Relaxed structures from a DFT study of these cases:
- the reaction Hf* + PMe3(g) → Hf(PMe3)* at a top Hf atom (originally bonded to already come out onto the surface, 6.3 Å from its site, and has 6 F) on fluorinated monoclinic HfO2(-111), with 18.3 F per nm²
- the reaction Hf(PMe3)* + 4 F* → Hf vacancy + HfF4(PMe3)(g) at a top Hf atom (originally bonded to already come out onto the surface, 6.3 Å from its site, and has 6 F) on fluorinated monoclinic HfO2(-111), with 18.3 F per nm²
- the reaction Hf* + 4 F* → Hf vacancy + HfF4(g) at a top Hf atom (originally bonded to already come out onto the surface, 6.3 Å from its site, and has 6 F) on fluorinated monoclinic HfO2(-111), with 18.3 F per nm²
- the reaction Hf* + 4 F* + PMe3(g) → Hf vacancy + HfF4(PMe3)(g) at a top Hf atom (originally bonded to already come out onto the surface, 6.3 Å from its site, and has 6 F) on fluorinated monoclinic HfO2(-111), with 18.3 F per nm²
- a top Hf atom (originally bonded to already come out onto the surface, 6.3 Å from its site, and has 6 F) carrying 1 PMe3 on fluorinated monoclinic HfO2(-111), with 18.3 F per nm²

They can include metastable forms and reference structures, such as a clean host or a free molecule. Learned potentials proposed many of the starting structures, and made any amorphous part.

A slab (C3F48H9Hf36O48P), relaxed in r2SCAN+rVV10 with the first 48 atoms held:
145
Lattice="11.8704 0 0 -4.9449 11.0328 0 0 0 30" pbc="T T F"
F 9.338 1.95 6.002
F 3.736 5.632 6
F -1.868 9.308 6
F 6.496 1.331 6.55
F 0.893 5.012 6.549
F 7.156 8.689 6.55
F 2.478 2.904 6.79
F 8.741 6.584 6.793
F 3.136 10.257 6.793
F -0.059 2.375 6.91
F 6.208 6.051 6.912
F 0.603 9.726 6.913
F 7.902 3.656 7.112
F 2.297 7.333 7.113
F -3.308 11.009 7.113
F 10.588 0.273 7.436
F 4.982 3.952 7.436
F -0.624 7.63 7.437
O 4.238 0.622 7.831
Hf 9.644 2.478 7.787
O -1.368 4.301 7.831
Hf 4.039 6.155 7.787
O 4.898 7.978 7.832
Hf -1.566 9.832 7.787
Hf 6.326 0.195 8.047
Hf 0.721 3.875 8.045
Hf 6.986 7.552 8.046
Hf 3.796 2.488 8.232
Hf -1.809 6.166 8.234
Hf 4.457 9.844 8.233
F 8.348 0.873 8.5
F 2.743 4.551 8.499
F -2.862 8.229 8.502
Hf 0.484 0.349 8.714
Hf 6.749 4.027 8.713
Hf 1.143 7.705 8.713
F 1.806 2.053 8.871
O 5.873 2.157 8.941
F 8.072 5.729 8.873
O 0.267 5.835 8.941
F 2.467 9.407 8.875
O 6.533 9.512 8.942
O -0.677 2.062 9.205
O 5.588 5.74 9.205
O -0.017 9.419 9.206
O 8.494 3.226 9.455
O 2.889 6.904 9.455
O -2.716 10.583 9.456
O 3.8 2.898 10.196
O -1.791 6.573 10.177
O 4.481 10.287 10.16
O 6.594 0.221 10.505
O 1.021 3.873 10.538
O 7.262 7.566 10.48
O 0.216 0.259 10.821
O 6.476 3.937 10.819
O 0.873 7.589 10.814
Hf -0.099 5.653 11.125
Hf 6.143 9.334 11.107
Hf 5.48 1.999 11.151
O 4.848 7.775 11.216
O 4.21 0.411 11.308
Hf -0.266 2.324 11.321
O -1.393 4.107 11.281
Hf 5.971 6.006 11.288
Hf 0.367 9.668 11.263
O 9.654 1.701 11.541
Hf 8.537 3.481 11.496
O 4.029 5.356 11.549
Hf 2.933 7.136 11.489
O -1.598 9.041 11.48
Hf -2.687 10.825 11.501
Hf 8.372 0.136 11.698
Hf -2.837 7.481 11.709
Hf 2.794 3.751 11.809
O 2.416 9.202 11.937
O 8.025 5.541 11.97
O 1.77 1.812 12.07
O -3.988 9.252 12.345
O 7.276 1.94 12.351
O 1.645 5.568 12.403
O 5.05 10.165 12.646
O 4.434 2.827 12.713
O -1.124 6.593 12.664
O 6.057 6.429 13.323
O 0.344 9.759 13.321
O -0.187 2.685 13.364
O 8.865 3.766 13.609
O 3.238 7.396 13.592
O -2.365 10.935 13.602
O 2.981 10.966 13.787
O -3.212 7.329 13.868
F 0.033 0.087 13.967
O 2.382 3.555 13.991
F 6.42 3.807 13.981
Hf 7.722 5.502 14.042
Hf 2.133 9.109 14.012
Hf 1.465 1.696 14.177
F 5.621 1.136 14.294
F -0.174 5.042 14.437
F 0.837 7.36 14.37
F 6.141 8.744 14.488
O 9.694 1.593 14.617
Hf 7.612 1.938 14.635
Hf 2.096 5.563 14.583
Hf -3.638 9.358 14.59
O 4.129 5.218 14.654
Hf -1.229 7.014 14.69
Hf 4.97 10.688 14.653
Hf 4.515 3.296 14.852
Hf -1.397 3.394 14.974
O -1.636 8.92 15.013
Hf -0.68 10.665 14.977
Hf 4.872 7.058 15.071
F 3.367 1.59 15.185
F -2.445 5.466 15.379
F 3.82 9.112 15.355
F 0.3 2.314 15.746
F 6.592 5.821 15.688
F 1.106 9.688 15.663
F -3.324 11.026 15.777
F 6.128 2.651 15.996
F 8.504 3.283 15.955
F 2.896 6.914 15.952
F 7.907 0.66 16.11
F 1.47 4.818 16.209
F 7.97 8.372 16.207
F 5.923 10.609 16.313
F -0.545 6.778 16.472
F 3.796 3.549 16.605
F -0.681 10.95 16.845
F 5.237 7.525 16.863
P -1.261 3.726 17.718
H 10.813 1.336 18.04
H 9.115 1.835 17.998
H 8.414 4.71 17.99
H -2.161 5.914 18.157
H 1.074 3.429 18.266
C 10.106 2.101 18.364
C 9.404 4.898 18.403
H 0.573 5.113 18.421
C 0.274 4.084 18.608
H 10.09 2.132 19.456
H 9.364 4.789 19.488
H 0.101 3.931 19.675

A slab (C3F48H9Hf36O48P), relaxed in r2SCAN+rVV10 with the first 48 atoms held:
145
Lattice="11.8704 0 0 -4.9449 11.0328 0 0 0 30" pbc="T T F"
F 9.338 1.95 6.002
F 3.736 5.632 6
F -1.868 9.308 6
F 6.496 1.331 6.55
F 0.893 5.012 6.549
F 7.156 8.689 6.55
F 2.478 2.904 6.79
F 8.741 6.584 6.793
F 3.136 10.257 6.793
F -0.059 2.375 6.91
F 6.208 6.051 6.912
F 0.603 9.726 6.913
F 7.902 3.656 7.112
F 2.297 7.333 7.113
F -3.308 11.009 7.113
F 10.588 0.273 7.436
F 4.982 3.952 7.436
F -0.624 7.63 7.437
O 4.238 0.622 7.831
Hf 9.644 2.478 7.787
O -1.368 4.301 7.831
Hf 4.039 6.155 7.787
O 4.898 7.978 7.832
Hf -1.566 9.832 7.787
Hf 6.326 0.195 8.047
Hf 0.721 3.875 8.045
Hf 6.986 7.552 8.046
Hf 3.796 2.488 8.232
Hf -1.809 6.166 8.234
Hf 4.457 9.844 8.233
F 8.348 0.873 8.5
F 2.743 4.551 8.499
F -2.862 8.229 8.502
Hf 0.484 0.349 8.714
Hf 6.749 4.027 8.713
Hf 1.143 7.705 8.713
F 1.806 2.053 8.871
O 5.873 2.157 8.941
F 8.072 5.729 8.873
O 0.267 5.835 8.941
F 2.467 9.407 8.875
O 6.533 9.512 8.942
O -0.677 2.062 9.205
O 5.588 5.74 9.205
O -0.017 9.419 9.206
O 8.494 3.226 9.455
O 2.889 6.904 9.455
O -2.716 10.583 9.456
O 3.806 2.933 10.188
O -1.795 6.586 10.167
O 4.474 10.278 10.177
O 6.591 0.235 10.503
O 0.994 3.824 10.469
O 7.292 7.564 10.485
O 0.228 0.251 10.824
O 6.477 3.928 10.817
O 0.858 7.623 10.803
Hf 5.475 1.994 11.122
Hf -0.066 5.629 11.062
Hf 6.144 9.331 11.116
O 4.882 7.771 11.207
O 4.188 0.426 11.28
Hf -0.296 2.307 11.28
O -1.387 4.082 11.253
Hf 5.989 6.002 11.294
Hf 0.373 9.673 11.29
O 9.623 1.69 11.52
Hf 8.532 3.474 11.489
Hf 2.922 7.147 11.524
O -1.59 9.021 11.545
Hf -2.677 10.803 11.5
O 4.077 5.368 11.591
Hf 8.359 0.124 11.73
Hf -2.847 7.44 11.707
Hf 2.749 3.839 11.769
O 1.762 1.847 12.041
O 8.033 5.518 11.994
O 2.395 9.228 11.952
O 1.671 5.58 12.162
O 7.247 1.927 12.371
O -3.99 9.227 12.381
O -1.132 6.448 12.636
O 4.383 2.855 12.699
O 5.125 10.239 12.674
O 0.377 9.923 13.34
O -0.297 2.515 13.372
O 6.113 6.381 13.355
O 3.458 7.612 13.545
O 8.95 3.743 13.57
O -2.384 10.949 13.604
F 6.401 3.802 13.921
O -3.138 7.26 13.882
F 0.893 7.399 13.928
O 3.011 10.981 13.853
O 2.306 3.599 14.004
Hf 1.479 1.708 14.07
Hf 7.788 5.448 14.116
Hf 2.133 9.096 14.062
F 0.123 0.039 14.283
F 5.528 1.208 14.312
F 0.092 4.858 14.577
Hf -1.022 6.964 14.552
F 6.16 8.753 14.557
Hf -3.56 9.244 14.61
Hf 7.494 1.946 14.674
Hf 4.428 3.305 14.676
Hf 4.983 10.643 14.693
O 4.043 5.223 14.802
O 9.567 1.559 14.904
Hf -1.429 3.312 14.945
Hf 4.851 7.022 14.943
O -1.527 8.811 14.955
Hf -0.72 10.653 15.053
F 3.306 1.626 15.216
F -2.184 5.429 15.379
F 3.768 9.182 15.47
Hf 1.974 5.104 15.583
F 0.467 2.451 15.71
F 6.663 5.847 15.705
F 1.008 9.503 15.697
F 8.232 3.548 15.799
F 2.639 6.931 15.918
F -2.884 10.685 15.928
F 5.85 2.841 16.015
F 7.422 0.798 16.201
F 0.096 6.669 16.158
F 7.988 8.268 16.219
F 3.198 3.695 16.425
F 5.795 10.647 16.444
F 4.537 0.139 16.849
F 5.033 7.384 16.802
F 1.155 4.7 17.242
P 10.345 3.162 17.739
H 8.949 1.214 18.041
H 7.978 2.693 18.07
H -0.128 1.27 18.165
H 9.262 5.26 18.194
H 0.802 2.775 18.322
H -0.839 5.425 18.271
C 8.917 2.245 18.388
C -0.147 2.295 18.54
C -1.683 4.79 18.533
H 8.973 2.256 19.479
H -0.315 2.278 19.618
H -1.728 4.669 19.617

A slab (C3F48H9Hf36O48P), relaxed in r2SCAN+rVV10 with the first 48 atoms held:
145
Lattice="11.8704 0 0 -4.9449 11.0328 0 0 0 30" pbc="T T F"
F 9.338 1.95 6.002
F 3.736 5.632 6
F -1.868 9.308 6
F 6.496 1.331 6.55
F 0.893 5.012 6.549
F 7.156 8.689 6.55
F 2.478 2.904 6.79
F 8.741 6.584 6.793
F 3.136 10.257 6.793
F -0.059 2.375 6.91
F 6.208 6.051 6.912
F 0.603 9.726 6.913
F 7.902 3.656 7.112
F 2.297 7.333 7.113
F -3.308 11.009 7.113
F 10.588 0.273 7.436
F 4.982 3.952 7.436
F -0.624 7.63 7.437
O 4.238 0.622 7.831
Hf 9.644 2.478 7.787
O -1.368 4.301 7.831
Hf 4.039 6.155 7.787
O 4.898 7.978 7.832
Hf -1.566 9.832 7.787
Hf 6.326 0.195 8.047
Hf 0.721 3.875 8.045
Hf 6.986 7.552 8.046
Hf 3.796 2.488 8.232
Hf -1.809 6.166 8.234
Hf 4.457 9.844 8.233
F 8.348 0.873 8.5
F 2.743 4.551 8.499
F -2.862 8.229 8.502
Hf 0.484 0.349 8.714
Hf 6.749 4.027 8.713
Hf 1.143 7.705 8.713
F 1.806 2.053 8.871
O 5.873 2.157 8.941
F 8.072 5.729 8.873
O 0.267 5.835 8.941
F 2.467 9.407 8.875
O 6.533 9.512 8.942
O -0.677 2.062 9.205
O 5.588 5.74 9.205
O -0.017 9.419 9.206
O 8.494 3.226 9.455
O 2.889 6.904 9.455
O -2.716 10.583 9.456
O 3.801 2.943 10.183
O -1.802 6.584 10.158
O 4.479 10.278 10.17
O 6.59 0.235 10.489
O 0.99 3.823 10.47
O 7.284 7.549 10.476
O 0.226 0.252 10.827
O 6.481 3.93 10.818
O 0.861 7.625 10.801
Hf 5.473 1.996 11.111
Hf -0.064 5.641 11.061
Hf 6.151 9.321 11.105
O 4.188 0.435 11.246
O 4.89 7.76 11.202
Hf -0.287 2.303 11.309
O -1.378 4.092 11.287
Hf 5.986 5.986 11.307
Hf 0.37 9.678 11.291
O 9.632 1.69 11.55
Hf 8.548 3.488 11.495
Hf 2.93 7.15 11.52
O -1.587 9.039 11.546
Hf -2.675 10.819 11.499
O 4.07 5.356 11.583
Hf 8.357 0.113 11.707
Hf 2.738 3.823 11.75
Hf -2.861 7.451 11.697
O 2.394 9.231 11.947
O 8.04 5.509 12.031
O 1.756 1.846 12.066
O 1.681 5.581 12.167
O 7.238 1.932 12.347
O -3.973 9.215 12.368
O -1.159 6.558 12.567
O 5.103 10.205 12.644
O 4.358 2.846 12.689
O 0.427 10.02 13.341
O -0.256 2.53 13.411
O 6.074 6.296 13.376
O 3.477 7.623 13.52
O 8.938 3.687 13.616
O -2.309 10.982 13.601
O 3.032 10.997 13.839
O -3.155 7.232 13.908
F 0.845 7.485 13.859
F 6.353 3.761 13.979
Hf 1.485 1.642 14.147
O 2.243 3.582 14.106
F -0.015 5.027 14.128
Hf 2.161 9.107 14.071
F -4.81 10.997 14.069
Hf 7.763 5.398 14.172
F 5.514 1.342 14.43
Hf -1.072 6.96 14.484
F 6.171 8.696 14.523
Hf 7.597 1.988 14.554
Hf -3.567 9.231 14.623
Hf 5.032 10.664 14.645
Hf 4.36 3.33 14.665
O 3.911 5.234 14.844
O 9.585 1.564 14.909
O -1.519 8.835 14.944
Hf -1.301 3.314 15.026
Hf 4.819 7.008 14.965
Hf -0.689 10.681 15.033
F 3.26 1.709 15.365
Hf 1.795 5.254 15.396
F -2.16 5.407 15.39
F 3.807 9.231 15.45
F 0.275 1.92 15.73
F 6.632 5.921 15.729
F 1.034 9.546 15.695
F 8.031 3.634 15.789
F 2.568 7.08 15.788
F -3.017 10.766 15.858
F 0.18 6.602 16.064
F 7.305 0.998 16.164
F 8.011 8.287 16.247
F 5.408 3.144 16.263
F 0.197 4.204 16.259
F 5.93 10.563 16.345
F 4.946 7.38 16.824
F 4.416 0.016 16.883
F 2.577 4.318 16.85
P 10.124 2.951 17.754
H 8.869 0.926 18.146
H 7.807 2.337 18.109
H 8.919 5.006 18.136
H -0.137 1.238 18.239
H -1.196 5.269 18.217
H 0.61 2.841 18.312
C 8.771 1.968 18.451
C -2.006 4.594 18.495
C -0.277 2.267 18.573
H 8.824 2.029 19.54
H 9.823 4.514 19.583
H -0.418 2.28 19.656

A slab (C3F48H9Hf36O48P), relaxed in r2SCAN+rVV10 with the first 48 atoms held:
145
Lattice="11.8704 0 0 -4.9449 11.0328 0 0 0 30" pbc="T T F"
F 9.338 1.95 6.002
F 3.736 5.632 6
F -1.868 9.308 6
F 6.496 1.331 6.55
F 0.893 5.012 6.549
F 7.156 8.689 6.55
F 2.478 2.904 6.79
F 8.741 6.584 6.793
F 3.136 10.257 6.793
F -0.059 2.375 6.91
F 6.208 6.051 6.912
F 0.603 9.726 6.913
F 7.902 3.656 7.112
F 2.297 7.333 7.113
F -3.308 11.009 7.113
F 10.588 0.273 7.436
F 4.982 3.952 7.436
F -0.624 7.63 7.437
O 4.238 0.622 7.831
Hf 9.644 2.478 7.787
O -1.368 4.301 7.831
Hf 4.039 6.155 7.787
O 4.898 7.978 7.832
Hf -1.566 9.832 7.787
Hf 6.326 0.195 8.047
Hf 0.721 3.875 8.045
Hf 6.986 7.552 8.046
Hf 3.796 2.488 8.232
Hf -1.809 6.166 8.234
Hf 4.457 9.844 8.233
F 8.348 0.873 8.5
F 2.743 4.551 8.499
F -2.862 8.229 8.502
Hf 0.484 0.349 8.714
Hf 6.749 4.027 8.713
Hf 1.143 7.705 8.713
F 1.806 2.053 8.871
O 5.873 2.157 8.941
F 8.072 5.729 8.873
O 0.267 5.835 8.941
F 2.467 9.407 8.875
O 6.533 9.512 8.942
O -0.677 2.062 9.205
O 5.588 5.74 9.205
O -0.017 9.419 9.206
O 8.494 3.226 9.455
O 2.889 6.904 9.455
O -2.716 10.583 9.456
O 3.802 2.936 10.188
O -1.801 6.578 10.159
O 4.475 10.275 10.171
O 6.587 0.239 10.494
O 0.996 3.83 10.481
O 7.282 7.549 10.474
O 0.218 0.243 10.823
O 6.48 3.93 10.819
O 0.863 7.624 10.801
Hf 5.466 2 11.124
Hf -0.06 5.641 11.063
Hf 6.147 9.322 11.109
O 4.886 7.763 11.21
O 4.184 0.431 11.254
Hf -0.287 2.303 11.3
O -1.376 4.094 11.291
Hf 5.986 5.987 11.305
Hf 0.366 9.68 11.287
O 9.63 1.691 11.535
Hf 8.546 3.485 11.495
Hf 2.93 7.152 11.522
O -1.592 9.033 11.532
Hf -2.679 10.809 11.494
O 4.069 5.361 11.572
Hf 8.357 0.121 11.707
Hf -2.861 7.446 11.696
Hf 2.748 3.823 11.769
O 2.388 9.238 11.945
O 1.75 1.826 12.04
O 8.045 5.504 12.026
O 1.684 5.59 12.189
O 7.24 1.935 12.355
O -3.979 9.206 12.371
O -1.142 6.572 12.569
O 4.365 2.841 12.712
O 5.1 10.214 12.651
O 0.402 10.002 13.341
O -0.273 2.507 13.399
O 6.096 6.322 13.366
O 3.459 7.642 13.536
O 8.941 3.687 13.618
O -2.332 10.961 13.601
O 3.026 11.007 13.84
O -3.148 7.222 13.903
F 0.881 7.449 13.901
O 2.227 3.565 13.999
F 6.351 3.76 13.992
Hf 1.473 1.634 14.11
F -0.03 4.994 14.108
Hf 2.148 9.133 14.058
F -4.813 10.979 14.105
Hf 7.765 5.395 14.164
F 5.508 1.324 14.445
Hf -1.063 6.953 14.488
F 6.153 8.701 14.524
Hf 7.58 1.992 14.572
Hf -3.569 9.213 14.617
Hf 4.34 3.33 14.711
O 3.923 5.242 14.679
Hf 5.018 10.658 14.66
O 9.58 1.564 14.919
O -1.517 8.816 14.947
Hf -1.302 3.303 15.024
Hf 4.822 7.006 14.951
Hf -0.711 10.672 15.047
F 3.232 1.684 15.339
Hf 1.809 5.224 15.28
F -2.147 5.4 15.393
F 3.777 9.23 15.463
F 0.281 1.912 15.716
F 6.611 5.873 15.718
F 1.02 9.53 15.693
F 8.066 3.621 15.802
F 2.633 6.954 15.87
F -2.966 10.702 15.884
F 0.199 6.566 16.048
F 7.321 0.978 16.175
F 0.303 4.188 16.247
F 7.989 8.247 16.228
F 5.469 3.13 16.255
F 5.903 10.565 16.368
F 2.774 4.037 16.505
F 4.991 7.389 16.806
F 4.448 0.048 16.883
P 10.156 2.994 17.754
H 8.88 0.986 18.143
H 7.831 2.406 18.098
H 8.995 5.083 18.104
H -0.117 1.275 18.243
H -1.115 5.295 18.219
H 0.632 2.875 18.335
C 8.79 2.028 18.446
C -1.95 4.646 18.483
C -0.258 2.301 18.585
H 8.838 2.091 19.536
H -2.015 4.571 19.57
H -0.409 2.305 19.666

A slab (C3F48H9Hf36O48P), relaxed in r2SCAN+rVV10 with the first 48 atoms held:
145
Lattice="11.8704 0 0 -4.9449 11.0328 0 0 0 30" pbc="T T F"
F 9.338 1.95 6.002
F 3.736 5.632 6
F -1.868 9.308 6
F 6.496 1.331 6.55
F 0.893 5.012 6.549
F 7.156 8.689 6.55
F 2.478 2.904 6.79
F 8.741 6.584 6.793
F 3.136 10.257 6.793
F -0.059 2.375 6.91
F 6.208 6.051 6.912
F 0.603 9.726 6.913
F 7.902 3.656 7.112
F 2.297 7.333 7.113
F -3.308 11.009 7.113
F 10.588 0.273 7.436
F 4.982 3.952 7.436
F -0.624 7.63 7.437
O 4.238 0.622 7.831
Hf 9.644 2.478 7.787
O -1.368 4.301 7.831
Hf 4.039 6.155 7.787
O 4.898 7.978 7.832
Hf -1.566 9.832 7.787
Hf 6.326 0.195 8.047
Hf 0.721 3.875 8.045
Hf 6.986 7.552 8.046
Hf 3.796 2.488 8.232
Hf -1.809 6.166 8.234
Hf 4.457 9.844 8.233
F 8.348 0.873 8.5
F 2.743 4.551 8.499
F -2.862 8.229 8.502
Hf 0.484 0.349 8.714
Hf 6.749 4.027 8.713
Hf 1.143 7.705 8.713
F 1.806 2.053 8.871
O 5.873 2.157 8.941
F 8.072 5.729 8.873
O 0.267 5.835 8.941
F 2.467 9.407 8.875
O 6.533 9.512 8.942
O -0.677 2.062 9.205
O 5.588 5.74 9.205
O -0.017 9.419 9.206
O 8.494 3.226 9.455
O 2.889 6.904 9.455
O -2.716 10.583 9.456
O 3.786 2.918 10.19
O -1.797 6.563 10.176
O 4.485 10.298 10.162
O 6.585 0.209 10.474
O 1 3.847 10.507
O 7.28 7.557 10.477
O 0.213 0.256 10.807
O 6.484 3.947 10.812
O 0.869 7.616 10.815
Hf 5.456 2.004 11.111
Hf -0.07 5.641 11.106
Hf 6.156 9.314 11.077
O 4.87 7.772 11.184
O 4.195 0.42 11.269
Hf -0.267 2.301 11.257
O -1.372 4.082 11.328
Hf 5.969 5.989 11.281
Hf 0.359 9.677 11.299
Hf 8.545 3.5 11.519
Hf 2.922 7.13 11.5
O -1.586 9.039 11.539
Hf -2.679 10.851 11.504
O 9.649 1.69 11.592
O 4.043 5.356 11.554
Hf 8.344 0.127 11.684
Hf -2.847 7.459 11.717
Hf 2.763 3.785 11.84
O 8.013 5.54 12.022
O 2.41 9.24 11.962
O 1.748 1.831 12.073
O 7.225 1.916 12.277
O 1.668 5.587 12.278
O -3.977 9.259 12.327
O -1.156 6.542 12.634
O 5.094 10.171 12.63
O 4.455 2.844 12.703
F -0.251 2.481 13.341
O 5.965 6.318 13.345
O 0.435 9.976 13.373
O 3.428 7.547 13.514
O 8.718 3.66 13.627
O -2.292 10.885 13.61
O 8.043 0.031 13.874
O -3.221 7.327 13.872
O 2.326 3.622 13.999
F 0.882 7.417 14.05
Hf 2.182 9.138 14.047
Hf 7.668 5.38 14.119
O 0.191 0.01 14.271
Hf 1.447 1.638 14.261
F -0.048 4.967 14.317
Hf 7.677 2.106 14.437
O 6.424 3.772 14.499
F 6.216 8.7 14.527
Hf -3.497 9.341 14.474
Hf 5.19 10.699 14.549
F 5.663 1.285 14.638
Hf -1.183 6.806 14.6
Hf 4.481 3.34 14.775
F 9.735 1.584 14.901
Hf 4.809 7.035 14.916
O 3.955 5.26 14.962
Hf 1.814 5.455 15.02
O -1.483 8.75 15.019
Hf -0.674 10.631 15.113
F 3.34 1.617 15.202
F 3.919 9.217 15.331
F 9.331 5.539 15.467
F 6.632 6.166 15.724
F 1.181 9.641 15.731
F 0.673 2.221 15.889
F 2.699 7.16 15.86
F -2.786 10.679 15.934
F 0.134 6.495 16.139
F 7.645 1.958 16.34
F 7.818 8.589 16.417
F 4.776 3.147 16.647
F 1.875 4.529 16.638
F 5.754 10.405 16.555
F 5.146 7.723 16.869
F -0.419 11.031 16.952
H 2.77 10.489 17.476
Hf 6.479 8.965 17.944
H 2.729 7.75 18.227
H 8.642 0.67 18.366
C 3.115 10.787 18.466
F -4.63 10.361 18.959
F 6.833 7.537 19.129
H 2.234 10.984 19.079
C 3.024 8.017 19.243
P 4.116 9.463 19.186
H 3.549 7.17 19.684
H 2.13 8.24 19.827
C 4.393 9.942 20.915
H 5.004 10.844 20.943
H 4.929 9.146 21.432
H 3.443 10.129 21.419

A slab (C3F48H9Hf36O48P), relaxed in r2SCAN+rVV10 with the first 48 atoms held:
145
Lattice="11.8704 0 0 -4.9449 11.0328 0 0 0 30" pbc="T T F"
F 9.338 1.95 6.002
F 3.736 5.632 6
F -1.868 9.308 6
F 6.496 1.331 6.55
F 0.893 5.012 6.549
F 7.156 8.689 6.55
F 2.478 2.904 6.79
F 8.741 6.584 6.793
F 3.136 10.257 6.793
F -0.059 2.375 6.91
F 6.208 6.051 6.912
F 0.603 9.726 6.913
F 7.902 3.656 7.112
F 2.297 7.333 7.113
F -3.308 11.009 7.113
F 10.588 0.273 7.436
F 4.982 3.952 7.436
F -0.624 7.63 7.437
O 4.238 0.622 7.831
Hf 9.644 2.478 7.787
O -1.368 4.301 7.831
Hf 4.039 6.155 7.787
O 4.898 7.978 7.832
Hf -1.566 9.832 7.787
Hf 6.326 0.195 8.047
Hf 0.721 3.875 8.045
Hf 6.986 7.552 8.046
Hf 3.796 2.488 8.232
Hf -1.809 6.166 8.234
Hf 4.457 9.844 8.233
F 8.348 0.873 8.5
F 2.743 4.551 8.499
F -2.862 8.229 8.502
Hf 0.484 0.349 8.714
Hf 6.749 4.027 8.713
Hf 1.143 7.705 8.713
F 1.806 2.053 8.871
O 5.873 2.157 8.941
F 8.072 5.729 8.873
O 0.267 5.835 8.941
F 2.467 9.407 8.875
O 6.533 9.512 8.942
O -0.677 2.062 9.205
O 5.588 5.74 9.205
O -0.017 9.419 9.206
O 8.494 3.226 9.455
O 2.889 6.904 9.455
O -2.716 10.583 9.456
O 3.785 2.917 10.19
O -1.785 6.572 10.172
O 4.489 10.312 10.151
O 6.577 0.206 10.466
O 1.008 3.851 10.515
O 7.277 7.557 10.471
O 0.216 0.26 10.801
O 6.476 3.947 10.811
O 0.876 7.618 10.815
Hf 5.454 2.006 11.114
Hf -0.066 5.645 11.111
Hf 6.152 9.315 11.072
O 4.868 7.771 11.173
O 4.192 0.417 11.294
Hf -0.269 2.305 11.252
O -1.378 4.091 11.296
Hf 5.971 5.995 11.291
Hf 0.373 9.671 11.286
Hf 8.542 3.512 11.516
Hf 2.932 7.135 11.512
Hf -2.68 10.846 11.501
O 9.658 1.697 11.613
O 4.05 5.354 11.567
O -1.577 9.05 11.562
Hf 8.345 0.134 11.672
Hf -2.843 7.456 11.703
Hf 2.767 3.791 11.838
O 8.005 5.541 12.009
O 2.432 9.237 11.959
O 1.755 1.823 12.069
O 7.225 1.92 12.263
O 1.672 5.594 12.295
O -3.965 9.264 12.298
O -1.137 6.552 12.634
O 5.058 10.151 12.601
O 4.439 2.821 12.71
F -0.225 2.61 13.315
O 0.48 9.984 13.344
O 5.981 6.373 13.359
O 3.429 7.524 13.542
O 8.71 3.683 13.621
O -2.31 10.908 13.728
O -3.212 7.314 13.814
O 8.052 0.059 13.859
O 2.341 3.639 13.992
Hf 2.236 9.146 14.05
O 0.173 0.076 14.083
Hf 7.655 5.39 14.124
F 0.896 7.464 14.054
Hf 1.425 1.681 14.225
F -0.029 5.016 14.333
Hf 7.676 2.125 14.425
O 6.398 3.761 14.446
Hf -3.531 9.306 14.448
F 6.224 8.761 14.475
Hf 5.203 10.759 14.505
Hf -1.185 6.835 14.605
F 5.645 1.299 14.655
F 9.746 1.646 14.848
Hf 4.457 3.348 14.783
O 3.977 5.276 14.973
Hf 1.853 5.528 14.98
Hf 4.852 7.07 14.998
O -1.509 8.804 14.972
Hf -0.614 10.639 15.008
F 3.273 1.595 15.278
F 3.96 9.244 15.304
F 9.33 5.56 15.453
F 6.549 6.013 15.748
F 1.215 9.735 15.708
F 0.606 2.197 15.867
F 2.768 7.182 15.904
F 0.149 6.564 16.125
F 7.93 8.136 16.161
F -3.49 10.437 16.201
F 7.659 1.979 16.323
F 5.789 10.556 16.471
F 4.769 3.112 16.648
F 1.846 4.532 16.566
F 5.444 7.929 16.803
F -0.768 10.793 16.894
H 2.036 1.928 17.675
H -0.832 2.157 17.718
Hf 6.991 9.27 17.69
H 2.893 0.78 18.713
C 2.054 1.473 18.663
F -3.404 8.693 18.727
C 11.047 1.809 18.75
P 0.502 0.588 18.955
H 10.086 1.348 18.979
F 5.75 9.106 19.114
H 2.177 2.26 19.41
H -0.661 2.66 19.414
C 0.521 0.202 20.729
H -3.61 10.539 20.932
H 6.507 10.757 21.006
H 0.664 1.111 21.316
